Relaxed surfaces of La2Cu2Rh (Cmcm)

Miller indices refer to the conventional cell with roughly a = 4.0 Å, b = 26.6 Å, c = 4.2 Å. A slab's termination, or an adsorbate's site, needn't be the most stable one. Unless it was free, the lattice is the bulk crystal's, which may come from another functional.

A (010) slab (4 Cu, 4 La and 2 Rh atoms), relaxed in r2SCAN:
10
Lattice="4.007 0 0 0 4.1077 0 0 0 26.4217" pbc="T T F"
La 0 3.081 7.784
Rh 2.004 1.027 8.579
Cu 2.004 3.081 10.126
La 0 1.027 11.277
Cu 2.004 3.081 12.569
Cu 2.004 1.027 13.852
La 0 3.081 15.144
Cu 2.004 1.027 16.295
Rh 2.004 3.081 17.843
La 0 1.027 18.637
